Relaxed structures from a DFT study of As on Cu's site at the intrinsic stacking fault on (111) in Cu (Fm-3m)

They can include metastable forms and reference structures, such as a clean host or a free molecule. Learned potentials proposed many of the starting structures, and made any amorphous part.

A guest at one site (AsCu131), relaxed in r2SCAN:
132
Lattice="7.5852 -4.3793 0 0 8.7586 0 0 0 22.7193" pbc="T T T"
Cu 7.584 -2.919 2.049
Cu 2.529 1.46 2.049
Cu 1.264 8.028 2.049
Cu 5.056 -2.919 2.054
Cu 3.793 -0.73 2.053
Cu 6.32 -0.73 2.054
Cu 5.057 1.46 2.054
Cu 1.264 3.65 2.053
Cu 3.793 3.649 2.054
Cu 6.321 3.649 2.053
Cu 0 5.838 2.054
Cu 2.528 5.838 2.054
Cu 6.321 -3.649 4.112
Cu 2.528 -1.46 4.112
Cu 5.056 -1.459 4.115
Cu 1.264 0.73 4.105
Cu 3.792 0.731 4.112
Cu 6.321 0.73 4.113
Cu 0 2.919 4.112
Cu 2.529 2.919 4.112
Cu 5.058 2.92 4.115
Cu 1.264 5.108 4.115
Cu 3.793 5.109 4.113
Cu 0.001 7.299 4.112
Cu 6.317 -2.188 6.173
Cu -0.001 0 6.172
Cu 2.529 0 6.172
Cu 5.058 0.002 6.174
Cu 7.583 0 6.174
Cu 1.264 2.19 6.172
Cu 3.796 2.192 6.173
Cu 6.322 2.188 6.174
Cu 2.53 4.379 6.174
Cu 5.056 4.381 6.174
Cu 1.264 6.565 6.173
Cu 3.791 6.567 6.174
Cu 7.569 -2.91 8.219
Cu 3.806 -0.737 8.232
Cu 6.321 -0.727 8.238
Cu 2.545 1.469 8.219
Cu 5.059 1.459 8.238
Cu 7.583 1.458 8.238
Cu 6.308 3.642 8.232
Cu 1.264 3.664 8.232
Cu 3.793 3.652 8.238
Cu 2.531 5.838 8.238
Cu 5.054 5.838 8.238
Cu 1.264 8.01 8.219
Cu 5.059 -1.461 10.319
Cu 7.57 -1.431 10.319
As 1.264 0.73 10.327
Cu 3.825 0.729 10.319
Cu 6.321 0.73 10.318
Cu 2.544 2.948 10.319
Cu 5.055 2.918 10.319
Cu 7.568 2.892 10.319
Cu 1.264 5.112 10.319
Cu 3.793 5.109 10.318
Cu 6.288 5.108 10.319
Cu 2.546 7.271 10.319
Cu 7.568 -2.91 12.426
Cu 3.804 -0.736 12.412
Cu 6.319 -0.727 12.405
Cu 2.546 1.47 12.426
Cu 5.061 1.46 12.405
Cu 7.584 1.456 12.405
Cu 6.31 3.643 12.412
Cu 1.264 3.663 12.412
Cu 3.795 3.653 12.405
Cu 2.53 5.836 12.405
Cu 5.053 5.839 12.405
Cu 1.264 8.009 12.426
Cu 2.532 -1.46 14.472
Cu 5.061 -1.462 14.476
Cu 1.264 0.73 14.475
Cu 3.795 0.727 14.472
Cu 6.321 0.73 14.473
Cu 0.001 2.923 14.472
Cu 2.527 2.923 14.472
Cu 5.053 2.917 14.476
Cu 7.582 2.919 14.472
Cu 1.264 5.114 14.476
Cu 3.793 5.109 14.473
Cu 6.319 5.106 14.472
Cu 3.792 -2.19 16.532
Cu 6.323 -2.191 16.532
Cu 0 0 16.535
Cu 2.529 0 16.535
Cu 5.056 0 16.532
Cu 1.264 2.19 16.535
Cu 3.791 2.189 16.532
Cu 6.321 2.19 16.532
Cu 0 4.379 16.532
Cu 2.529 4.379 16.532
Cu 5.057 4.38 16.532
Cu 1.264 6.571 16.532
Cu 5.057 -2.919 18.591
Cu 1.264 -0.73 18.595
Cu 3.793 -0.73 18.593
Cu 6.321 -0.731 18.591
Cu 0 1.46 18.595
Cu 2.529 1.46 18.595
Cu 5.056 1.46 18.591
Cu 1.264 3.65 18.593
Cu 3.793 3.649 18.591
Cu 6.321 3.649 18.593
Cu 0.001 5.839 18.591
Cu 2.528 5.839 18.591
Cu 6.32 -3.649 20.652
Cu 2.529 -1.461 20.652
Cu 5.056 -1.459 20.652
Cu 1.264 0.73 20.652
Cu 3.794 0.73 20.652
Cu 6.321 0.73 20.651
Cu -0.001 2.92 20.652
Cu 2.529 2.92 20.652
Cu 5.057 2.92 20.652
Cu 1.264 5.109 20.652
Cu 3.793 5.109 20.651
Cu 0 7.298 20.652
Cu 3.792 -2.19 22.712
Cu 6.32 -2.189 22.711
Cu 0 0 22.711
Cu 2.529 0 22.711
Cu 5.057 0 22.712
Cu 1.264 2.19 22.711
Cu 3.794 2.19 22.711
Cu 6.321 2.19 22.712
Cu 0 4.379 22.712
Cu 2.528 4.379 22.712
Cu 5.057 4.379 22.712
Cu 1.264 6.568 22.711

A guest at one site (AsCu131), relaxed in r2SCAN:
132
Lattice="7.5852 -4.3793 0 0 8.7586 0 0 0 22.7193" pbc="T T T"
Cu 5.057 -2.92 2.048
Cu 1.265 -0.731 2.046
Cu 3.792 -0.731 2.046
Cu 0 1.461 2.046
Cu 2.528 1.46 2.037
Cu 5.057 1.461 2.046
Cu 1.263 3.649 2.046
Cu 3.794 3.649 2.046
Cu 0 5.839 2.048
Cu 6.319 -0.729 2.051
Cu 6.323 3.651 2.051
Cu 2.528 5.837 2.051
Cu 6.32 -3.647 4.11
Cu 5.055 -1.462 4.11
Cu 7.581 -1.457 4.107
Cu 1.264 0.73 4.103
Cu 3.793 0.73 4.103
Cu 6.322 0.732 4.11
Cu 2.528 2.92 4.103
Cu 5.061 2.922 4.107
Cu 1.262 5.109 4.11
Cu 3.795 5.109 4.11
Cu 0.002 7.297 4.11
Cu 2.528 7.293 4.107
Cu 2.528 -0.019 6.149
Cu 1.248 2.199 6.149
Cu 3.809 2.199 6.149
Cu 3.794 -2.191 6.177
Cu 6.319 -2.191 6.177
Cu 5.069 -0.007 6.165
Cu 6.323 2.189 6.177
Cu 0 4.381 6.177
Cu 2.528 4.393 6.165
Cu 5.057 4.381 6.177
Cu 7.573 4.372 6.165
Cu 1.262 6.568 6.177
Cu 5.057 -2.92 8.251
Cu 7.553 -2.919 8.251
Cu 3.808 -0.758 8.251
Cu 6.32 -0.73 8.251
As 2.528 1.46 8.261
Cu 5.089 1.46 8.251
Cu 6.321 3.65 8.251
Cu 1.248 3.677 8.251
Cu 3.809 3.677 8.251
Cu 0 5.839 8.251
Cu 2.528 5.838 8.251
Cu 1.249 8.001 8.251
Cu 6.318 -3.649 10.329
Cu 5.057 -1.462 10.329
Cu 7.573 -1.453 10.342
Cu 6.323 0.731 10.329
Cu 5.069 2.927 10.342
Cu 1.262 5.111 10.329
Cu 3.795 5.111 10.329
Cu -0.001 7.296 10.329
Cu 2.528 7.285 10.342
Cu 1.247 0.72 10.358
Cu 3.81 0.72 10.358
Cu 2.528 2.94 10.358
Cu 5.057 -2.92 12.405
Cu 7.583 -2.917 12.407
Cu 3.791 -0.733 12.407
Cu 6.316 -0.727 12.41
Cu 2.528 1.46 12.41
Cu 5.059 1.462 12.407
Cu 1.261 3.65 12.407
Cu 3.796 3.65 12.407
Cu 6.326 3.652 12.41
Cu 0 5.839 12.405
Cu 2.528 5.833 12.41
Cu 1.265 8.025 12.407
Cu 6.321 -3.648 14.471
Cu 2.528 -1.46 14.469
Cu 5.056 -1.46 14.471
Cu 1.263 0.729 14.472
Cu 3.793 0.729 14.472
Cu 6.321 0.731 14.471
Cu -0.001 2.92 14.469
Cu 2.528 2.921 14.472
Cu 5.057 2.92 14.469
Cu 1.263 5.108 14.471
Cu 3.793 5.108 14.471
Cu 0.001 7.299 14.471
Cu 3.792 -2.19 16.528
Cu 6.321 -2.189 16.528
Cu -0.001 0 16.53
Cu 2.528 -0.001 16.53
Cu 5.057 0 16.53
Cu 1.264 2.19 16.53
Cu 3.793 2.19 16.53
Cu 6.321 2.19 16.528
Cu 0 4.379 16.528
Cu 2.528 4.38 16.53
Cu 5.057 4.379 16.528
Cu 1.265 6.569 16.528
Cu 5.057 -2.92 18.587
Cu 1.264 -0.73 18.588
Cu 3.793 -0.73 18.588
Cu 6.321 -0.73 18.589
Cu -0.001 1.46 18.588
Cu 2.528 1.46 18.588
Cu 5.057 1.46 18.588
Cu 1.264 3.65 18.588
Cu 3.793 3.65 18.588
Cu 6.321 3.65 18.589
Cu 0 5.839 18.587
Cu 2.528 5.839 18.589
Cu 6.321 -3.649 20.648
Cu 5.056 -1.46 20.648
Cu 7.584 -1.459 20.647
Cu 1.264 0.73 20.646
Cu 3.793 0.73 20.646
Cu 6.321 0.73 20.648
Cu 2.528 2.92 20.646
Cu 5.058 2.92 20.647
Cu 1.264 5.109 20.648
Cu 3.793 5.109 20.648
Cu 0 7.298 20.648
Cu 2.528 7.298 20.647
Cu 6.32 -2.188 22.708
Cu 0.001 0.001 22.707
Cu 2.528 -0.002 22.703
Cu 5.056 0.001 22.707
Cu 7.584 0 22.708
Cu 1.263 2.19 22.703
Cu 3.794 2.19 22.703
Cu 6.322 2.191 22.708
Cu 2.528 4.378 22.707
Cu 5.058 4.379 22.708
Cu 1.265 6.568 22.708
Cu 3.792 6.568 22.708

A guest at one site (AsCu131), relaxed in r2SCAN:
132
Lattice="7.5852 -4.3793 0 0 8.7586 0 0 0 22.7193" pbc="T T T"
Cu 5.052 -2.917 2.042
Cu 1.265 -0.73 2.038
Cu 3.794 -0.727 2.046
Cu 6.318 -0.73 2.046
Cu 0 1.46 2.038
Cu 2.533 1.463 2.042
Cu 5.058 1.458 2.046
Cu 1.267 3.649 2.046
Cu 6.32 3.649 2.038
Cu 3.792 3.652 2.046
Cu 0 5.834 2.042
Cu 2.527 5.837 2.046
Cu 6.304 -3.64 4.083
Cu 2.541 -1.467 4.1
Cu 5.057 -1.458 4.112
Cu 1.281 0.74 4.083
Cu 3.794 0.729 4.112
Cu 6.319 0.729 4.112
Cu 0 2.934 4.1
Cu 2.528 2.922 4.112
Cu 5.044 2.912 4.1
Cu 1.266 5.108 4.112
Cu 3.791 5.108 4.112
Cu 0 7.28 4.083
Cu 3.792 -2.189 6.187
Cu 6.305 -2.162 6.187
As 0 0 6.189
Cu 2.56 0 6.187
Cu 5.057 0 6.188
Cu 1.28 2.217 6.187
Cu 3.793 2.19 6.187
Cu 6.305 2.162 6.187
Cu 0 4.378 6.187
Cu 2.528 4.379 6.188
Cu 5.025 4.38 6.187
Cu 1.28 6.541 6.187
Cu 5.044 -2.912 8.273
Cu 1.281 -0.74 8.29
Cu 3.794 -0.728 8.262
Cu 6.319 -0.729 8.262
Cu 0 1.479 8.29
Cu 2.541 1.467 8.273
Cu 5.057 1.457 8.262
Cu 6.304 3.64 8.29
Cu 1.267 3.65 8.262
Cu 3.791 3.651 8.262
Cu 0 5.824 8.273
Cu 2.528 5.837 8.262
Cu 6.32 -3.649 10.338
Cu 2.532 -1.462 10.335
Cu 5.058 -1.457 10.332
Cu 1.265 0.73 10.338
Cu 3.794 0.728 10.332
Cu 6.318 0.729 10.332
Cu 0 2.924 10.335
Cu 2.527 2.922 10.332
Cu 5.053 2.917 10.335
Cu 1.267 5.109 10.332
Cu 3.791 5.107 10.332
Cu 0 7.298 10.338
Cu 5.056 -2.919 12.401
Cu 1.265 -0.73 12.407
Cu 3.792 -0.729 12.404
Cu 6.321 -0.731 12.404
Cu 0 1.461 12.407
Cu 2.529 1.46 12.401
Cu 5.058 1.46 12.404
Cu 1.264 3.649 12.404
Cu 6.32 3.649 12.407
Cu 3.793 3.65 12.404
Cu 0 5.838 12.401
Cu 2.528 5.839 12.404
Cu 6.32 -3.649 14.469
Cu 2.529 -1.46 14.468
Cu 5.056 -1.46 14.465
Cu 1.265 0.73 14.469
Cu 3.792 0.73 14.465
Cu 6.322 0.73 14.465
Cu 0 2.92 14.468
Cu 2.529 2.919 14.465
Cu 5.056 2.919 14.468
Cu 1.264 5.109 14.465
Cu 3.793 5.11 14.465
Cu 0 7.298 14.469
Cu 3.793 -2.19 16.525
Cu 6.32 -2.189 16.525
Cu 0 0 16.525
Cu 2.529 0 16.525
Cu 5.057 0 16.524
Cu 1.265 2.19 16.525
Cu 3.793 2.19 16.525
Cu 6.321 2.189 16.525
Cu 0 4.379 16.525
Cu 2.528 4.379 16.524
Cu 5.056 4.379 16.525
Cu 1.265 6.568 16.525
Cu 5.056 -2.919 18.583
Cu 1.265 -0.73 18.582
Cu 3.793 -0.729 18.585
Cu 6.32 -0.73 18.585
Cu 0 1.46 18.582
Cu 2.529 1.46 18.583
Cu 5.057 1.459 18.585
Cu 1.265 3.649 18.585
Cu 3.792 3.65 18.585
Cu 6.32 3.649 18.582
Cu 0 5.838 18.583
Cu 2.528 5.839 18.585
Cu 6.32 -3.649 20.639
Cu 2.528 -1.459 20.643
Cu 5.055 -1.46 20.645
Cu 1.266 0.731 20.639
Cu 3.793 0.731 20.645
Cu 6.322 0.729 20.645
Cu 0 2.919 20.643
Cu 2.53 2.92 20.645
Cu 5.058 2.92 20.643
Cu 1.263 5.108 20.645
Cu 3.792 5.11 20.645
Cu 0 7.297 20.639
Cu 3.79 -2.188 22.706
Cu 6.32 -2.19 22.701
Cu 0 0 22.692
Cu 2.529 0.001 22.701
Cu 5.057 0 22.703
Cu 1.265 2.189 22.701
Cu 3.795 2.191 22.706
Cu 6.322 2.189 22.701
Cu 0 4.377 22.706
Cu 2.528 4.379 22.703
Cu 5.056 4.38 22.701
Cu 1.263 6.568 22.701

A guest at one site (AsCu131), relaxed in r2SCAN:
132
Lattice="7.5852 -4.3793 0 0 8.7586 0 0 0 22.7193" pbc="T T T"
Cu 5.057 -2.92 2.059
Cu 7.553 -2.92 2.059
Cu 3.808 -0.757 2.059
Cu 6.321 -0.73 2.059
As 2.528 1.46 2.059
Cu 5.088 1.46 2.059
Cu 6.321 3.649 2.059
Cu 1.248 3.677 2.059
Cu 3.808 3.677 2.059
Cu 0 5.839 2.059
Cu 2.528 5.839 2.059
Cu 1.248 8.001 2.059
Cu 6.319 -3.648 4.134
Cu 5.057 -1.462 4.134
Cu 7.573 -1.453 4.146
Cu 6.323 0.731 4.134
Cu 5.069 2.927 4.146
Cu 1.262 5.11 4.134
Cu 3.795 5.11 4.134
Cu 0 7.297 4.134
Cu 2.528 7.284 4.146
Cu 1.247 0.72 4.163
Cu 3.809 0.72 4.163
Cu 2.528 2.939 4.163
Cu 3.795 -2.189 6.2
Cu 6.32 -2.192 6.2
Cu 2.528 -0.001 6.208
Cu 5.061 -0.003 6.203
Cu 1.264 2.19 6.208
Cu 3.793 2.19 6.208
Cu 6.322 2.187 6.2
Cu 0.002 4.381 6.2
Cu 2.528 4.385 6.203
Cu 5.055 4.381 6.2
Cu 7.581 4.377 6.203
Cu 1.262 6.569 6.2
Cu 5.057 -2.92 8.261
Cu 1.263 -0.73 8.263
Cu 3.794 -0.73 8.263
Cu 6.323 -0.731 8.258
Cu 0 1.459 8.263
Cu 2.528 1.46 8.272
Cu 5.057 1.459 8.263
Cu 6.319 3.648 8.258
Cu 1.265 3.65 8.263
Cu 3.792 3.65 8.263
Cu 0 5.839 8.261
Cu 2.528 5.841 8.258
Cu 2.528 -1.46 10.325
Cu 5.058 -1.46 10.323
Cu 1.263 0.729 10.328
Cu 3.794 0.729 10.328
Cu 6.321 0.729 10.323
Cu 0 2.919 10.325
Cu 2.528 2.921 10.328
Cu 5.057 2.919 10.325
Cu 7.584 2.92 10.323
Cu 1.265 5.11 10.323
Cu 3.792 5.11 10.323
Cu 6.32 5.108 10.323
Cu 5.057 -2.92 12.393
Cu 7.584 -2.919 12.395
Cu 3.793 -0.731 12.395
Cu 6.32 -0.729 12.395
Cu 2.528 1.46 12.395
Cu 5.058 1.46 12.395
Cu 6.322 3.65 12.395
Cu 1.263 3.65 12.395
Cu 3.794 3.65 12.395
Cu 0 5.839 12.393
Cu 2.528 5.838 12.395
Cu 1.264 8.027 12.395
Cu 6.321 -3.649 14.458
Cu 5.056 -1.46 14.458
Cu 7.584 -1.459 14.457
Cu 1.264 0.73 14.456
Cu 3.793 0.73 14.456
Cu 6.321 0.73 14.458
Cu 2.528 2.92 14.456
Cu 5.058 2.92 14.457
Cu 1.264 5.109 14.458
Cu 3.793 5.109 14.458
Cu 0 7.299 14.458
Cu 2.528 7.298 14.457
Cu 6.32 -2.188 16.517
Cu 0.001 0 16.516
Cu 2.528 -0.002 16.512
Cu 5.056 0 16.516
Cu 7.584 0 16.517
Cu 1.263 2.19 16.512
Cu 3.794 2.19 16.512
Cu 6.322 2.191 16.517
Cu 2.528 4.378 16.516
Cu 5.058 4.379 16.517
Cu 1.265 6.568 16.517
Cu 3.792 6.568 16.517
Cu 5.057 -2.92 18.575
Cu 1.265 -0.731 18.573
Cu 3.792 -0.731 18.573
Cu 6.319 -0.729 18.578
Cu 0 1.461 18.573
Cu 2.528 1.46 18.564
Cu 5.057 1.461 18.573
Cu 1.263 3.649 18.573
Cu 3.794 3.649 18.573
Cu 6.323 3.651 18.578
Cu 0 5.839 18.575
Cu 2.528 5.837 18.578
Cu 6.32 -3.647 20.637
Cu 5.055 -1.462 20.637
Cu 7.58 -1.457 20.634
Cu 1.264 0.73 20.629
Cu 3.793 0.73 20.629
Cu 6.322 0.732 20.637
Cu 2.528 2.92 20.629
Cu 5.062 2.922 20.634
Cu 1.262 5.109 20.637
Cu 3.795 5.109 20.637
Cu 0.002 7.297 20.637
Cu 2.528 7.293 20.634
Cu 3.795 -2.191 22.703
Cu 6.319 -2.191 22.703
Cu 2.528 -0.019 22.674
Cu 5.069 -0.007 22.691
Cu 1.247 2.199 22.674
Cu 3.809 2.199 22.674
Cu 6.323 2.188 22.703
Cu 0 4.382 22.703
Cu 2.528 4.394 22.691
Cu 5.057 4.382 22.703
Cu 7.573 4.372 22.691
Cu 1.262 6.568 22.703

A guest at one site (AsCu131), relaxed in r2SCAN:
132
Lattice="7.5852 -4.3793 0 0 8.7586 0 0 0 22.7193" pbc="T T T"
Cu 5.044 -2.912 2.082
Cu 1.281 -0.74 2.099
Cu 3.794 -0.729 2.07
Cu 6.319 -0.729 2.07
Cu 0 1.479 2.099
Cu 2.541 1.467 2.082
Cu 5.057 1.457 2.07
Cu 6.304 3.64 2.099
Cu 1.266 3.65 2.07
Cu 3.791 3.651 2.07
Cu 0 5.825 2.082
Cu 2.528 5.837 2.07
Cu 6.32 -3.649 4.144
Cu 2.533 -1.462 4.14
Cu 5.058 -1.458 4.136
Cu 1.265 0.73 4.144
Cu 3.794 0.727 4.136
Cu 6.318 0.73 4.136
Cu 0 2.925 4.14
Cu 2.527 2.922 4.136
Cu 5.052 2.917 4.14
Cu 1.267 5.11 4.136
Cu 3.792 5.107 4.136
Cu 0 7.298 4.144
Cu 3.795 -2.191 6.195
Cu 6.322 -2.189 6.2
Cu 0 0 6.209
Cu 2.529 -0.001 6.2
Cu 5.057 0 6.198
Cu 1.263 2.191 6.2
Cu 3.791 2.188 6.195
Cu 6.32 2.19 6.2
Cu 0 4.382 6.195
Cu 2.528 4.379 6.198
Cu 5.056 4.378 6.2
Cu 1.265 6.569 6.2
Cu 5.057 -2.92 8.257
Cu 1.266 -0.731 8.26
Cu 3.793 -0.731 8.255
Cu 6.322 -0.729 8.255
Cu 0 1.461 8.26
Cu 2.528 1.459 8.257
Cu 5.056 1.46 8.255
Cu 3.792 3.648 8.255
Cu 6.32 3.649 8.26
Cu 1.263 3.65 8.255
Cu 0 5.84 8.257
Cu 2.53 5.839 8.255
Cu 6.32 -3.649 10.321
Cu 2.53 -1.46 10.321
Cu 5.057 -1.459 10.319
Cu 1.265 0.73 10.321
Cu 3.793 0.73 10.319
Cu 6.321 0.73 10.319
Cu 0 2.921 10.321
Cu 2.528 2.92 10.319
Cu 5.056 2.919 10.321
Cu 1.265 5.109 10.319
Cu 3.792 5.109 10.319
Cu 0 7.298 10.321
Cu 5.056 -2.919 12.389
Cu 1.265 -0.73 12.388
Cu 3.793 -0.73 12.39
Cu 6.321 -0.73 12.39
Cu 0 1.461 12.388
Cu 2.53 1.46 12.389
Cu 5.057 1.459 12.39
Cu 1.265 3.649 12.39
Cu 3.792 3.65 12.39
Cu 6.32 3.649 12.388
Cu 0 5.838 12.389
Cu 2.528 5.839 12.39
Cu 6.32 -3.649 14.449
Cu 1.266 0.731 14.449
Cu 0 7.297 14.449
Cu 2.528 -1.459 14.452
Cu 5.056 -1.46 14.454
Cu 3.793 0.731 14.454
Cu 6.322 0.729 14.454
Cu 0 2.919 14.452
Cu 2.53 2.919 14.454
Cu 5.057 2.92 14.452
Cu 1.263 5.108 14.454
Cu 3.792 5.11 14.454
Cu 3.791 -2.188 16.515
Cu 6.32 -2.19 16.51
Cu 0 0 16.501
Cu 2.529 0.001 16.51
Cu 5.057 0 16.512
Cu 1.265 2.189 16.51
Cu 3.795 2.191 16.515
Cu 6.322 2.189 16.51
Cu 0 4.377 16.515
Cu 2.528 4.379 16.512
Cu 5.056 4.38 16.51
Cu 1.263 6.568 16.51
Cu 5.052 -2.917 18.57
Cu 1.265 -0.73 18.565
Cu 3.794 -0.727 18.573
Cu 6.318 -0.73 18.573
Cu 0 1.46 18.565
Cu 2.533 1.462 18.57
Cu 5.058 1.458 18.573
Cu 1.267 3.649 18.573
Cu 6.32 3.649 18.565
Cu 3.792 3.652 18.573
Cu 0 5.834 18.57
Cu 2.527 5.837 18.573
Cu 6.304 -3.64 20.611
Cu 2.541 -1.467 20.627
Cu 5.057 -1.457 20.639
Cu 1.281 0.74 20.611
Cu 3.794 0.729 20.639
Cu 6.319 0.729 20.639
Cu 0 2.934 20.627
Cu 2.528 2.922 20.639
Cu 5.044 2.912 20.627
Cu 1.266 5.108 20.639
Cu 3.791 5.108 20.639
Cu 0 7.279 20.611
Cu 3.793 -2.19 22.714
Cu 6.305 -2.162 22.714
As 0 0 22.714
Cu 2.56 0 22.714
Cu 5.057 0 22.714
Cu 1.28 2.217 22.714
Cu 3.793 2.19 22.714
Cu 6.305 2.162 22.714
Cu 0 4.379 22.714
Cu 2.528 4.379 22.714
Cu 5.025 4.379 22.714
Cu 1.28 6.541 22.714
